Relaxed structures from a DFT study of interstitial Cu at the 90° Shockley partial in Si (Fd-3m)

They can include metastable forms and reference structures, such as a clean host or a free molecule. Learned potentials proposed many of the starting structures, and made any amorphous part.

The defect in the dipole's cell (CuSi576, charge +1), relaxed in r2SCAN:
577
Lattice="18.8602 -18.9094 0.0129 21.0645 18.9094 -0.0214 0 0 15.3992" pbc="T T T"
Si 19.641 -16.15 0.02
Si 21.83 -15.35 0.02
Si 15.073 -12.992 0.016
Si 21.738 -12.994 0.014
Si 17.295 -12.201 0.018
Si 23.923 -12.166 0.013
Si 10.55 -9.86 0.018
Si 17.262 -9.837 0.014
Si 23.897 -9.825 0.009
Si 19.488 -9.055 0.012
Si 19.517 -6.695 0.012
Si 26.121 -6.707 0
Si 28.338 -5.95 0.021
Si 8.259 -5.883 0.011
Si 15.071 -5.896 0.006
Si 21.745 -5.911 0.008
Si 21.845 -3.552 0.008
Si 28.362 -3.602 0.031
Si 15.169 -3.53 0.005
Si 3.678 -2.758 0.021
Si 17.443 -2.757 0.005
Si 24.084 -2.78 0
Si 17.743 -0.408 0.013
Si 1.081 0.396 0.031
Si 19.982 0.398 -0.005
Si 20.262 2.747 0.006
Si 34.019 2.719 0.014
Si 7.34 2.788 0.002
Si 13.746 2.893 0.016
Si 29.344 3.44 0.047
Si 22.511 3.544 0.006
Si 15.955 3.604 0.007
Si 36.23 3.554 0.006
Si 29.365 5.838 0.024
Si 16.016 5.939 0.009
Si 22.618 5.903 0.004
Si 31.613 6.649 0.001
Si 18.227 6.709 0.003
Si 24.862 6.681 0.008
Si 24.893 9.048 0.004
Si 11.643 9.056 -0.01
Si 18.248 9.055 0.005
Si 13.847 9.822 0.026
Si 20.456 9.848 -0.001
Si 27.128 9.83 0.015
Si 20.421 12.203 -0.003
Si 27.103 12.206 0.002
Si 16.019 12.934 -0.01
Si 22.63 12.994 -0.004
Si 22.535 15.353 -0.006
Si 18.103 16.132 -0.01
Si 30.58 -2.841 0.141
Si 3.347 -0.399 0.082
Si 7.63 0.425 0.073
Si 13.824 12.156 0.058
Si 13.352 0.611 0.263
Si 31.207 -0.61 0.719
Si 11.137 0.614 1.255
Si 33.424 -0.6 1.686
Si 11.72 -3.424 1.806
Si 10.58 2.864 1.76
Si 16.326 -16.143 1.944
Si 18.527 -15.344 1.945
Si 18.424 -12.988 1.94
Si 25.024 -12.963 1.923
Si 13.901 -12.251 1.94
Si 20.631 -12.2 1.938
Si 13.894 -9.859 1.931
Si 20.597 -9.845 1.934
Si 27.186 -9.825 1.907
Si 16.134 -9.062 1.94
Si 29.405 -9.103 1.926
Si 9.432 -9.038 1.944
Si 22.805 -9.049 1.935
Si 29.399 -6.783 1.935
Si 16.167 -6.686 1.942
Si 22.831 -6.699 1.933
Si 9.435 -6.634 1.931
Si 18.414 -5.909 1.938
Si 25.047 -5.922 1.928
Si 11.688 -5.823 1.87
Si 25.132 -3.571 1.933
Si 4.832 -3.535 1.95
Si 18.517 -3.545 1.94
Si 33.743 -2.904 1.926
Si 20.769 -2.755 1.931
Si 14.058 -2.701 1.909
Si 21.054 -0.405 1.909
Si 27.626 -0.443 1.906
Si 23.331 0.387 1.863
Si 37.709 0.406 1.915
Si 23.625 2.738 1.915
Si 4.076 2.758 1.935
Si 16.969 2.755 1.936
Si 32.741 3.391 1.935
Si 19.195 3.546 1.933
Si 25.917 3.492 1.917
Si 6.228 3.604 1.906
Si 12.714 3.727 1.921
Si 32.724 5.807 1.923
Si 19.298 5.901 1.929
Si 25.991 5.87 1.92
Si 12.736 6.034 1.931
Si 14.95 6.737 1.935
Si 21.522 6.697 1.928
Si 8.343 6.762 1.862
Si 28.268 9.033 1.939
Si 14.953 9.064 1.945
Si 21.556 9.057 1.927
Si 17.153 9.845 1.93
Si 23.78 9.847 1.926
Si 17.117 12.187 1.929
Si 23.755 12.211 1.924
Si 19.308 12.987 1.923
Si 25.978 13.009 1.927
Si 19.21 15.337 1.916
Si 21.395 16.143 1.917
Si 21.08 18.501 1.927
Si 31.587 -6.004 2.016
Si 27.347 -2.802 1.965
Si 7.056 -2.707 1.957
Si 14.533 -0.374 2.01
Si 4.478 0.412 2.002
Si 16.751 0.401 1.961
Si 30.394 2.652 2.034
Si 28.252 6.633 1.962
Si 31.556 -3.672 2.092
Si 6.792 -0.341 2.108
Si 29.83 0.344 2.359
Si 11.236 -0.343 3.463
Si 34.273 0.353 3.712
Si 9.47 3.679 3.695
Si 26.089 -9.078 3.84
Si 12.777 -9.029 3.848
Si 12.793 -6.63 3.826
Si 10.659 -2.649 3.754
Si 24.299 -0.41 3.825
Si 36.579 -0.417 3.792
Si 1.101 0.404 3.848
Si 26.513 0.381 3.789
Si 33.992 2.716 3.835
Si 13.688 2.78 3.827
Si 22.526 3.538 3.843
Si 36.217 3.538 3.839
Si 22.63 5.903 3.846
Si 9.451 6.003 3.764
Si 24.876 6.683 3.843
Si 24.911 9.06 3.845
Si 20.413 12.193 3.848
Si 27.146 12.254 3.847
Si 22.619 12.985 3.847
Si 22.517 15.341 3.842
Si 18.104 16.144 3.838
Si 19.647 -16.147 3.871
Si 21.833 -15.345 3.872
Si 15.068 -13.006 3.861
Si 21.734 -12.995 3.863
Si 17.291 -12.212 3.863
Si 23.927 -12.199 3.858
Si 10.548 -9.867 3.864
Si 23.889 -9.857 3.856
Si 17.263 -9.848 3.86
Si 19.489 -9.062 3.859
Si 26.09 -6.752 3.852
Si 19.52 -6.702 3.857
Si 28.305 -6.05 3.856
Si 15.055 -5.87 3.865
Si 21.744 -5.909 3.856
Si 8.322 -5.803 3.865
Si 28.327 -3.744 3.87
Si 21.846 -3.554 3.853
Si 34.811 -3.615 3.883
Si 15.128 -3.493 3.87
Si 8.31 -3.388 3.855
Si 3.653 -2.767 3.865
Si 24.072 -2.764 3.851
Si 17.422 -2.743 3.866
Si 3.333 -0.407 3.872
Si 17.728 -0.395 3.92
Si 13.433 0.423 3.901
Si 20.002 0.395 3.869
Si 20.275 2.747 3.853
Si 26.991 2.706 3.878
Si 7.296 2.889 3.857
Si 15.904 3.552 3.857
Si 29.359 5.826 3.916
Si 15.994 5.904 3.858
Si 31.61 6.638 3.857
Si 18.209 6.687 3.852
Si 11.643 6.768 3.852
Si 18.238 9.037 3.85
Si 11.638 9.088 3.859
Si 13.853 9.817 3.874
Si 20.445 9.837 3.851
Si 27.15 9.861 3.855
Si 13.837 12.142 3.906
Si 16.017 12.952 3.862
Si 30.456 -2.873 4.035
Si 29.328 3.426 3.981
Si 7.703 0.6 4.124
Si 29.908 -0.627 4.56
Si 9.908 0.604 5.124
Si 27.693 -0.622 5.529
Si 10.447 2.847 5.628
Si 11.71 -3.434 5.739
Si 33.416 -0.435 5.727
Si 37.701 0.398 5.714
Si 8.357 6.741 5.714
Si 21.104 18.508 5.746
Si 16.302 -16.153 5.79
Si 18.51 -15.356 5.794
Si 18.414 -12.998 5.791
Si 25.023 -12.949 5.797
Si 13.943 -12.204 5.785
Si 20.623 -12.21 5.79
Si 20.586 -9.855 5.787
Si 13.916 -9.828 5.772
Si 27.194 -9.836 5.76
Si 22.794 -9.065 5.78
Si 29.399 -9.072 5.794
Si 9.43 -9.045 5.79
Si 16.152 -9.047 5.783
Si 29.396 -6.75 5.803
Si 16.181 -6.681 5.779
Si 22.814 -6.719 5.782
Si 9.434 -6.644 5.786
Si 25.024 -5.951 5.776
Si 31.6 -6.008 5.844
Si 18.425 -5.907 5.781
Si 11.681 -5.831 5.764
Si 4.816 -3.552 5.781
Si 25.084 -3.616 5.779
Si 18.531 -3.548 5.779
Si 27.291 -2.903 5.77
Si 20.781 -2.753 5.779
Si 33.701 -2.797 5.787
Si 7.026 -2.71 5.772
Si 14.019 -2.696 5.818
Si 21.066 -0.404 5.789
Si 4.316 0.405 5.824
Si 16.594 0.406 5.844
Si 23.304 0.404 5.771
Si 16.957 2.749 5.784
Si 4.079 2.77 5.784
Si 23.602 2.753 5.779
Si 19.192 3.538 5.775
Si 25.874 3.53 5.781
Si 32.861 3.515 5.791
Si 6.236 3.626 5.801
Si 12.66 3.58 5.754
Si 12.705 5.924 5.761
Si 19.297 5.897 5.776
Si 25.974 5.896 5.779
Si 32.786 5.887 5.777
Si 14.916 6.694 5.782
Si 21.524 6.687 5.772
Si 28.229 6.668 5.809
Si 14.936 9.035 5.796
Si 21.555 9.048 5.773
Si 28.258 9.053 5.787
Si 17.144 9.814 5.776
Si 23.78 9.833 5.772
Si 17.12 12.156 5.773
Si 23.749 12.199 5.769
Si 19.304 12.986 5.771
Si 25.97 12.994 5.771
Si 19.212 15.342 5.766
Si 21.4 16.145 5.767
Si 31.579 -3.686 5.9
Si 6.525 -0.376 5.885
Si 14.27 -0.335 5.947
Si 30.639 2.683 5.89
Si 31.236 0.377 6.184
Si 9.815 -0.375 7.31
Si 26.768 0.336 7.536
Si 10.408 -2.682 7.597
Si 24.45 -0.414 7.638
Si 34.518 0.372 7.613
Si 9.466 3.67 7.588
Si 9.443 5.992 7.641
Si 19.641 -16.151 7.72
Si 21.829 -15.35 7.72
Si 15.073 -12.994 7.716
Si 21.738 -12.994 7.714
Si 17.294 -12.202 7.718
Si 23.923 -12.166 7.712
Si 10.55 -9.86 7.717
Si 17.262 -9.837 7.713
Si 23.898 -9.825 7.708
Si 12.786 -9.05 7.698
Si 19.488 -9.054 7.712
Si 26.105 -9.046 7.685
Si 12.815 -6.665 7.675
Si 19.518 -6.694 7.711
Si 26.126 -6.706 7.699
Si 8.259 -5.882 7.71
Si 15.071 -5.896 7.706
Si 21.746 -5.906 7.708
Si 28.337 -5.938 7.721
Si 28.382 -3.592 7.729
Si 34.809 -3.637 7.685
Si 8.184 -3.51 7.699
Si 15.168 -3.53 7.704
Si 21.85 -3.547 7.708
Si 3.677 -2.758 7.721
Si 17.442 -2.756 7.704
Si 24.084 -2.757 7.699
Si 17.742 -0.407 7.713
Si 36.725 -0.412 7.668
Si 1.079 0.396 7.735
Si 19.981 0.398 7.694
Si 20.262 2.747 7.705
Si 27.027 2.696 7.665
Si 34.019 2.708 7.716
Si 7.34 2.787 7.702
Si 13.747 2.893 7.716
Si 29.333 3.439 7.742
Si 22.511 3.544 7.704
Si 15.956 3.605 7.706
Si 36.228 3.551 7.707
Si 29.363 5.836 7.72
Si 16.016 5.94 7.708
Si 22.618 5.903 7.703
Si 31.61 6.648 7.7
Si 11.647 6.733 7.681
Si 18.227 6.709 7.702
Si 24.861 6.68 7.705
Si 24.893 9.047 7.703
Si 11.645 9.054 7.688
Si 18.248 9.055 7.704
Si 13.849 9.818 7.723
Si 20.456 9.848 7.698
Si 27.127 9.831 7.714
Si 20.421 12.203 7.697
Si 27.102 12.206 7.701
Si 16.02 12.937 7.689
Si 22.629 12.994 7.695
Si 22.533 15.352 7.694
Si 18.103 16.133 7.69
Si 3.345 -0.4 7.784
Si 7.63 0.425 7.772
Si 13.828 12.15 7.755
Si 30.594 -2.856 7.854
Si 13.353 0.61 7.963
Si 31.142 -0.615 8.358
Si 11.138 0.613 8.954
Si 33.337 -0.608 9.37
Si 11.72 -3.423 9.506
Si 10.581 2.864 9.46
Si 16.324 -16.146 9.644
Si 18.526 -15.346 9.646
Si 18.423 -12.989 9.639
Si 25.024 -12.965 9.623
Si 13.899 -12.252 9.639
Si 20.631 -12.201 9.637
Si 13.893 -9.86 9.63
Si 20.597 -9.845 9.633
Si 27.186 -9.828 9.605
Si 16.133 -9.062 9.64
Si 29.405 -9.107 9.623
Si 9.431 -9.037 9.643
Si 22.805 -9.047 9.634
Si 29.401 -6.789 9.626
Si 16.166 -6.686 9.641
Si 22.832 -6.697 9.631
Si 9.435 -6.634 9.631
Si 18.413 -5.909 9.637
Si 25.048 -5.917 9.623
Si 11.688 -5.822 9.569
Si 25.137 -3.565 9.624
Si 4.832 -3.535 9.649
Si 18.516 -3.545 9.639
Si 33.748 -2.899 9.628
Si 20.767 -2.754 9.628
Si 14.058 -2.701 9.608
Si 21.048 -0.402 9.613
Si 27.611 -0.431 9.576
Si 23.32 0.39 9.561
Si 37.701 0.402 9.623
Si 23.621 2.74 9.617
Si 4.076 2.758 9.635
Si 16.969 2.756 9.636
Si 32.737 3.391 9.63
Si 19.196 3.546 9.633
Si 25.913 3.496 9.61
Si 6.227 3.603 9.605
Si 12.714 3.726 9.621
Si 32.722 5.806 9.621
Si 19.298 5.901 9.629
Si 25.989 5.873 9.62
Si 12.736 6.033 9.63
Si 14.951 6.736 9.635
Si 21.522 6.696 9.628
Si 8.342 6.759 9.561
Si 28.267 9.034 9.637
Si 14.954 9.064 9.645
Si 21.555 9.057 9.627
Si 17.153 9.845 9.629
Si 23.78 9.846 9.626
Si 17.117 12.187 9.627
Si 23.754 12.211 9.624
Si 19.308 12.987 9.623
Si 25.978 13.008 9.627
Si 19.208 15.337 9.616
Si 21.394 16.142 9.618
Si 21.075 18.5 9.631
Si 31.592 -6.023 9.716
Si 27.352 -2.79 9.654
Si 7.056 -2.707 9.657
Si 14.534 -0.374 9.71
Si 4.479 0.412 9.702
Si 16.752 0.401 9.662
Si 30.388 2.656 9.725
Si 28.25 6.636 9.657
Si 31.579 -3.7 9.777
Si 6.792 -0.341 9.807
Si 29.802 0.353 9.992
Si 11.236 -0.343 11.162
Si 34.232 0.335 11.392
Si 9.47 3.678 11.395
Si 26.088 -9.081 11.537
Si 12.778 -9.028 11.547
Si 26.09 -6.754 11.545
Si 12.793 -6.629 11.525
Si 28.307 -6.059 11.547
Si 28.332 -3.754 11.549
Si 21.843 -3.554 11.549
Si 24.07 -2.765 11.54
Si 10.659 -2.649 11.454
Si 24.295 -0.409 11.522
Si 36.554 -0.42 11.495
Si 1.102 0.403 11.547
Si 26.502 0.405 11.451
Si 33.986 2.706 11.529
Si 13.688 2.781 11.527
Si 22.526 3.54 11.544
Si 36.211 3.532 11.537
Si 22.63 5.904 11.548
Si 9.451 6.003 11.463
Si 24.876 6.685 11.543
Si 24.91 9.061 11.546
Si 20.412 12.193 11.548
Si 27.146 12.254 11.547
Si 22.619 12.984 11.547
Si 22.517 15.34 11.542
Si 18.105 16.144 11.541
Si 19.647 -16.148 11.57
Si 21.833 -15.345 11.571
Si 15.064 -13.01 11.559
Si 21.734 -12.995 11.562
Si 17.289 -12.215 11.562
Si 23.926 -12.2 11.557
Si 10.549 -9.865 11.563
Si 23.888 -9.858 11.554
Si 17.262 -9.85 11.559
Si 19.487 -9.063 11.558
Si 19.519 -6.703 11.556
Si 15.055 -5.869 11.564
Si 21.744 -5.91 11.554
Si 8.322 -5.803 11.565
Si 34.815 -3.616 11.578
Si 15.128 -3.492 11.57
Si 8.31 -3.388 11.555
Si 3.653 -2.768 11.565
Si 17.422 -2.743 11.566
Si 3.334 -0.408 11.571
Si 17.728 -0.394 11.623
Si 13.433 0.424 11.601
Si 20.002 0.396 11.574
Si 20.275 2.747 11.555
Si 26.991 2.722 11.576
Si 7.296 2.889 11.557
Si 15.904 3.553 11.557
Si 29.358 5.834 11.612
Si 15.994 5.905 11.559
Si 31.611 6.641 11.553
Si 18.209 6.687 11.552
Si 11.643 6.767 11.551
Si 18.238 9.037 11.55
Si 11.638 9.086 11.557
Si 13.855 9.813 11.578
Si 20.445 9.837 11.551
Si 27.15 9.862 11.555
Si 13.839 12.136 11.609
Si 16.018 12.951 11.562
Si 30.468 -2.892 11.711
Si 29.326 3.437 11.67
Si 7.704 0.599 11.824
Si 29.92 -0.638 12.182
Si 9.908 0.604 12.824
Si 27.675 -0.683 13.14
Si 10.447 2.848 13.328
Si 11.71 -3.434 13.439
Si 33.401 -0.45 13.433
Si 37.697 0.396 13.404
Si 8.357 6.741 13.414
Si 21.103 18.508 13.444
Si 16.3 -16.155 13.487
Si 18.508 -15.358 13.493
Si 18.412 -13 13.49
Si 25.023 -12.949 13.496
Si 13.943 -12.202 13.484
Si 20.621 -12.213 13.489
Si 20.584 -9.858 13.486
Si 13.916 -9.827 13.471
Si 27.193 -9.836 13.458
Si 22.792 -9.071 13.479
Si 29.399 -9.075 13.493
Si 9.43 -9.044 13.49
Si 16.152 -9.047 13.482
Si 29.395 -6.754 13.498
Si 16.181 -6.68 13.478
Si 22.808 -6.727 13.48
Si 9.434 -6.643 13.486
Si 25.019 -5.967 13.471
Si 31.597 -6.008 13.544
Si 18.426 -5.907 13.481
Si 11.682 -5.831 13.464
Si 4.817 -3.552 13.481
Si 25.064 -3.637 13.467
Si 18.532 -3.548 13.479
Si 27.274 -2.952 13.454
Si 20.782 -2.754 13.478
Si 33.7 -2.808 13.487
Si 7.026 -2.71 13.471
Si 14.019 -2.696 13.518
Si 21.071 -0.405 13.493
Si 4.317 0.406 13.523
Si 16.593 0.407 13.545
Si 23.313 0.403 13.472
Si 16.957 2.749 13.484
Si 4.079 2.77 13.483
Si 23.603 2.753 13.481
Si 19.191 3.539 13.476
Si 25.874 3.535 13.481
Si 32.866 3.52 13.484
Si 6.237 3.626 13.501
Si 12.66 3.58 13.454
Si 12.704 5.925 13.462
Si 19.296 5.898 13.476
Si 25.974 5.901 13.481
Si 32.786 5.892 13.475
Si 14.916 6.693 13.484
Si 21.524 6.688 13.473
Si 28.23 6.669 13.51
Si 14.936 9.033 13.499
Si 21.555 9.049 13.473
Si 28.259 9.054 13.488
Si 17.144 9.813 13.476
Si 23.78 9.834 13.472
Si 17.12 12.155 13.472
Si 23.75 12.199 13.469
Si 19.305 12.985 13.472
Si 25.971 12.994 13.471
Si 19.214 15.342 13.466
Si 21.401 16.145 13.468
Si 31.572 -3.684 13.592
Si 6.526 -0.376 13.584
Si 14.269 -0.335 13.647
Si 30.638 2.705 13.577
Si 31.204 0.397 13.859
Si 9.814 -0.375 15.01
Cu 29.111 -0.449 15.016
Si 26.776 0.345 15.246
Si 10.408 -2.682 15.297
Si 24.45 -0.443 15.336
Si 34.525 0.388 15.292
Si 9.466 3.671 15.287
Si 9.442 5.994 15.341
Si 12.787 -9.05 15.398
Si 26.106 -9.047 15.385
Si 12.815 -6.665 15.375
Si 34.808 -3.641 15.385
Si 8.184 -3.51 15.399
Si 36.73 -0.413 15.362
Si 27.036 2.707 15.364
Si 11.646 6.734 15.382
